Relaxed surfaces of HfSb (Cmcm)

Miller indices refer to the conventional cell with roughly a = 3.8 Å, b = 10.4 Å, c = 14.0 Å. A slab's termination, or an adsorbate's site, needn't be the most stable one. Unless it was free, the lattice is the bulk crystal's, which may come from another functional.

A (001) slab (6 Hf and 6 Sb atoms), relaxed in r2SCAN:
12
Lattice="3.7897 0 0 1.8949 5.2027 0 0 0 27.5878" pbc="T T F"
Sb 3.79 1.265 7.434
Hf 3.79 4.417 8.376
Hf 3.79 1.167 10.311
Sb 1.895 3.376 10.304
Hf 3.79 4.463 12.302
Sb 3.79 1.469 13.107
Sb 1.895 3.733 14.48
Hf 1.895 0.739 15.285
Sb 3.79 1.827 17.284
Hf 1.895 4.036 17.277
Hf 1.895 0.786 19.212
Sb 1.895 3.938 20.154

A (001) slab with H added as an adsorbate (1 H, 12 Hf and 12 Sb atoms), relaxed in r2SCAN with the first 16 atoms held:
25
Lattice="1.8949 5.2027 0 -7.5795 0 0 0 0 27.5878" pbc="T T F"
Sb -3.79 1.265 6.184
Sb 0 1.265 6.184
Hf -3.79 4.417 7.126
Hf 0 4.417 7.126
Hf -3.79 1.167 9.061
Hf 0 1.167 9.061
Sb -5.685 3.376 9.054
Sb -1.895 3.376 9.054
Hf -3.79 4.463 11.052
Hf 0 4.463 11.052
Sb -3.79 1.469 11.857
Sb 0 1.469 11.857
Sb -5.685 3.733 13.23
Sb -1.895 3.733 13.23
Hf -5.685 0.739 14.035
Hf -1.895 0.739 14.035
Sb -3.797 1.853 15.923
Hf -1.872 4.03 16.034
Sb 0.008 1.796 16.098
Hf -5.714 4.032 16.056
Hf -2.069 0.847 17.991
Hf -5.496 0.868 18.029
H -3.778 1.483 18.778
Sb -1.909 3.79 18.893
Sb -5.694 4.029 18.916

A (001) slab with H added as an adsorbate (1 H, 12 Hf and 12 Sb atoms), relaxed in r2SCAN with the first 16 atoms held:
25
Lattice="1.8949 5.2027 0 -7.5795 0 0 0 0 27.5878" pbc="T T F"
Sb -3.79 1.265 6.184
Sb 0 1.265 6.184
Hf -3.79 4.417 7.126
Hf 0 4.417 7.126
Hf -3.79 1.167 9.061
Hf 0 1.167 9.061
Sb -5.685 3.376 9.054
Sb -1.895 3.376 9.054
Hf -3.79 4.463 11.052
Hf 0 4.463 11.052
Sb -3.79 1.469 11.857
Sb 0 1.469 11.857
Sb -5.685 3.733 13.23
Sb -1.895 3.733 13.23
Hf -5.685 0.739 14.035
Hf -1.895 0.739 14.035
Hf -5.667 4.038 16.023
Hf -1.913 4.016 16.03
Sb -3.813 1.822 16.053
Sb 0.023 1.82 16.057
H -0.005 4.875 16.08
Hf -5.685 0.74 18.002
Hf -1.894 0.746 17.971
Sb -5.694 3.901 18.902
Sb -1.886 3.907 18.912
